Relaxed surfaces of Hg4SSe3 (P3221)

Miller indices refer to the conventional cell with roughly a = 8.4 Å, c = 9.7 Å. A slab's termination, or an adsorbate's site, needn't be the most stable one. Unless it was free, the lattice is the bulk crystal's, which may come from another functional.

A (10-10) slab (24 Hg, 6 S and 18 Se atoms), relaxed in r2SCAN+rVV10 with the first 20 atoms held:
48
Lattice="8.5455 0 0 0 9.7195 0 0 0 29.0716" pbc="T T F"
Hg 2.782 6.48 11.559
Hg 7.059 6.47 11.575
Hg 0.856 3.23 12.666
Hg 5.129 3.25 12.689
Se 0.075 8.079 12.694
Se 4.348 8.12 12.662
Hg 2.786 0.01 13.781
Hg 7.055 0 13.797
Se 3.153 4.88 14.471
Se 1.036 1.62 14.584
Se 5.317 1.641 14.601
S 7.517 4.86 14.596
Hg 0.601 6.48 15.337
Hg 4.903 6.49 15.264
Hg 2.981 3.24 16.378
Hg 7.343 3.24 16.378
S 2.058 8.1 16.378
Se 6.474 8.1 16.378
Hg 0.601 0 17.419
Hg 4.903 9.71 17.492
Se 7.441 4.725 6.934
S 3.26 4.749 7.155
Hg 0.587 6.263 7.902
Hg 4.855 6.294 8.013
Se 2.103 8.017 8.805
Hg 3.248 3.203 8.926
Hg 7.425 3.233 8.9
S 6.271 7.995 8.894
Hg 0.54 9.601 9.905
Hg 4.811 9.611 9.853
S 3.252 1.542 10.612
Se 7.435 1.559 10.741
Se 1.058 4.828 10.768
Se 5.327 4.842 10.787
S 7.528 1.631 18.15
Se 5.338 4.889 18.243
Se 3.168 1.612 18.266
Se 1.042 4.901 18.265
Hg 2.709 6.604 19.062
Hg 6.997 6.58 19.079
Hg 1.014 3.226 20.102
Hg 5.327 3.217 20.073
Se 0.017 8.194 20.157
Se 4.279 8.169 20.201
Hg 2.791 0.226 21.138
Hg 7.073 0.247 21.074
Se 1.072 1.768 22.092
Se 5.369 1.77 22.068

A (10-10) slab (24 Hg, 6 S and 18 Se atoms), relaxed in r2SCAN+rVV10:
48
Lattice="8.5455 0 0 0 9.7195 0 0 0 32.7541" pbc="T T F"
Se 1.257 4.964 7.073
Hg 2.834 6.48 8.153
Hg 1.224 3.356 8.938
Se 4.485 8.094 9.028
Hg 2.769 9.631 9.932
Se 7.362 4.814 10.623
Se 1.086 1.566 10.658
S 3.267 4.793 10.933
Hg 0.532 6.312 11.619
Hg 4.852 6.457 11.649
Hg 3.113 3.144 12.638
Hg 7.327 3.304 12.604
Se 2.061 8.02 12.585
S 6.298 8.061 12.705
Hg 0.505 9.67 13.645
Hg 4.805 9.651 13.655
S 3.191 1.529 14.391
Se 7.377 1.629 14.449
Se 1.014 4.831 14.475
Se 5.255 4.853 14.479
Hg 6.97 6.517 15.248
Hg 2.735 6.474 15.28
Hg 0.849 3.222 16.37
Hg 5.122 3.257 16.384
Se 0.012 8.106 16.354
Se 4.285 8.093 16.4
Hg 7.008 0.006 17.474
Hg 2.697 9.682 17.506
Se 0.982 1.627 18.276
Se 5.286 1.649 18.279
Se 3.105 4.851 18.305
S 7.464 4.95 18.364
Hg 0.532 6.548 19.1
Hg 4.778 6.53 19.109
S 2.025 8.138 20.049
Hg 7.385 3.336 20.116
Hg 3.055 3.176 20.15
Se 6.334 8.179 20.17
Hg 0.579 0.023 21.105
Hg 4.805 0.167 21.135
S 7.54 1.686 21.821
Se 3.089 1.666 22.131
Se 5.359 4.913 22.097
Hg 7.042 6.568 22.822
Se 0.212 8.105 23.727
Hg 5.497 3.124 23.816
Hg 7.107 -0.001 24.601
Se 5.53 1.515 25.681

A (11-20) slab (36 Hg, 9 S and 27 Se atoms), relaxed in r2SCAN+rVV10 with the first 32 atoms held:
72
Lattice="9.7195 0 0 0 14.8013 0 0 0 28.3033" pbc="T T F"
Hg 6.47 3.689 11.343
Hg 6.49 11.112 11.343
Se 8.079 1.777 11.531
Se 4.86 5.607 11.522
Se 8.1 9.195 11.522
Se 4.88 13.024 11.531
S 1.62 7.401 12.544
Se 1.62 0 12.688
Hg 0 2.581 13.269
Hg 3.25 4.803 13.273
Hg 9.71 9.998 13.273
Hg 3.24 12.22 13.269
Hg 6.48 7.401 13.467
Hg 6.48 0 13.557
Se 8.12 5.493 13.64
Se 4.839 9.308 13.64
S 4.86 1.782 13.73
S 8.1 13.019 13.73
Se 1.641 3.684 14.834
Se 1.599 11.117 14.834
Hg 3.24 1.041 15.36
Hg 0.01 6.286 15.389
Hg 3.23 8.515 15.389
Hg 0 13.76 15.36
Hg 6.49 3.712 15.616
Hg 6.47 11.09 15.616
Se 8.1 1.794 15.795
Se 4.88 5.624 15.804
Se 8.079 9.178 15.804
Se 4.86 13.007 15.795
S 1.62 0 16.817
Se 1.62 7.401 16.96
Se 8.071 1.937 7.156
Se 4.866 5.692 7.215
Se 8.093 9.109 7.215
Se 4.889 12.865 7.156
Hg 6.477 3.819 7.316
Hg 6.482 10.983 7.316
Hg 9.56 2.858 8.913
Hg 3.343 4.715 8.919
Hg 9.616 10.087 8.919
Hg 3.399 11.944 8.913
Hg 6.48 0 9.109
Se 4.787 1.841 9.318
Hg 6.48 7.401 9.25
Se 8.173 12.96 9.318
S 8.118 5.644 9.485
S 4.841 9.158 9.485
Se 1.604 3.751 10.432
Se 1.635 11.05 10.432
Hg 3.279 1.063 11.139
Hg -0.001 6.407 11.083
Hg 3.241 8.394 11.083
Hg 9.68 13.739 11.139
Hg 0.06 2.691 17.428
Hg 3.186 4.715 17.429
Hg 0.054 10.087 17.429
Hg 3.18 12.11 17.428
Hg 6.48 0 17.874
Se 4.842 1.864 18.008
Hg 6.48 7.401 18.006
Se 8.117 12.937 18.008
S 8.109 5.689 18.112
S 4.851 9.112 18.112
Se 1.602 3.718 19.093
Se 1.638 11.083 19.093
Hg 3.133 0.945 19.561
Hg 0.053 6.533 19.578
Hg 3.187 8.268 19.578
Hg 0.107 13.857 19.561
S 1.62 7.401 21.094
Se 1.62 0 21.25

A (01-11) slab (24 Hg, 6 S and 18 Se atoms), relaxed in r2SCAN+rVV10 with the first 24 atoms held:
48
Lattice="8.5455 0 0 -4.2728 12.2164 0 0 0 23.9627" pbc="T T F"
S 3.244 6.852 9.915
Se -1.12 6.911 10.027
Hg 4.874 5.114 10.307
Hg 0.63 5.15 10.371
Hg 0.63 1.239 10.549
Se 2.201 3.194 10.46
S 6.331 3.194 10.46
Hg 0.856 9.288 10.457
Hg 5.129 9.317 10.463
Hg 4.874 1.275 10.613
Se 3.153 11.694 10.893
S -1.029 11.753 11.005
Se 1.036 9.169 12.958
Se 5.317 9.195 12.959
Hg -1.49 7.403 13.313
Hg 2.786 7.401 13.294
Se 0.075 5.429 13.429
Se 4.348 5.443 13.379
Hg -1.203 11.544 13.404
Hg 2.981 11.544 13.404
Hg 2.782 3.469 13.495
Hg 7.059 3.471 13.514
Se 1.044 1.677 13.849
Se 5.308 1.704 13.85
Se 1.154 4.669 6.246
Se 5.415 4.675 6.226
Hg 2.608 2.803 7.062
Hg 6.876 2.825 7.06
Se -0.096 0.931 7.432
Se 4.189 0.925 7.501
Hg 2.687 11.161 7.737
Hg -2.017 6.18 7.822
Hg -1.563 11.155 7.814
Hg 2.302 6.107 7.87
Se 0.995 9.334 7.949
Se 5.266 9.349 7.954
S -1.089 11.373 15.796
Se 3.113 11.502 15.923
Hg 4.451 2.521 16.034
Hg 0.216 2.621 16
Hg 0.523 9.643 16.069
Hg 4.806 9.697 16.132
Se -2.236 7.733 16.447
S 1.957 7.76 16.389
Hg 0.525 5.919 16.799
Hg 4.747 5.849 16.857
S -0.822 4.093 17.509
Se 3.335 3.963 17.676

A (0001) slab (24 Hg, 6 S and 18 Se atoms), relaxed in r2SCAN+rVV10 with the first 28 atoms held:
48
Lattice="8.5455 0 0 -4.2728 7.4006 0 0 0 33.589" pbc="T T F"
S -1.029 1.782 11.93
Se -3.237 5.607 11.93
Se 1.044 5.624 11.909
Se 3.153 1.907 11.95
Hg 0.601 1.041 13.55
Hg -1.487 4.803 13.54
Hg 2.782 4.819 13.55
Hg 4.903 1.114 13.56
Se 0.075 3.684 15.149
S 2.058 0 15.17
Se 6.474 0 15.17
Se 4.348 3.716 15.19
Hg -1.49 2.581 16.79
Hg 2.786 2.597 16.799
Hg 0.63 6.286 16.78
Hg -3.671 6.359 16.79
Se 1.036 1.794 18.409
Se 5.317 1.777 18.43
Se -1.12 5.493 18.389
S 3.244 5.618 18.409
Hg 2.981 0 20.029
Hg 7.343 0 20.029
Hg 0.856 3.712 20.019
Hg 5.129 3.689 20.039
S -1.029 1.782 21.649
Se -3.237 5.607 21.649
Se 1.044 5.624 21.629
Se 3.153 1.907 21.67
Se 1.505 2.25 8.244
Hg -0.947 2.277 8.171
Hg -3.189 5.927 8.224
Se -0.735 5.926 8.249
Se 5.15 2.272 8.311
S 3.018 6.022 8.443
Hg 3.322 0.209 10.088
Hg 1.258 3.952 10.05
Hg 7.331 0.015 10.364
Hg 5.151 3.629 10.406
Hg 4.996 1.139 23.184
Hg 2.803 4.828 23.232
Hg 0.321 0.878 23.405
Hg -1.844 4.591 23.476
S -2.607 7.321 25.113
Se 6.175 0.453 25.276
Hg 2.796 1.97 25.333
Se -0.484 3.563 25.287
Se 3.968 4.126 25.331
Hg 0.691 5.718 25.396
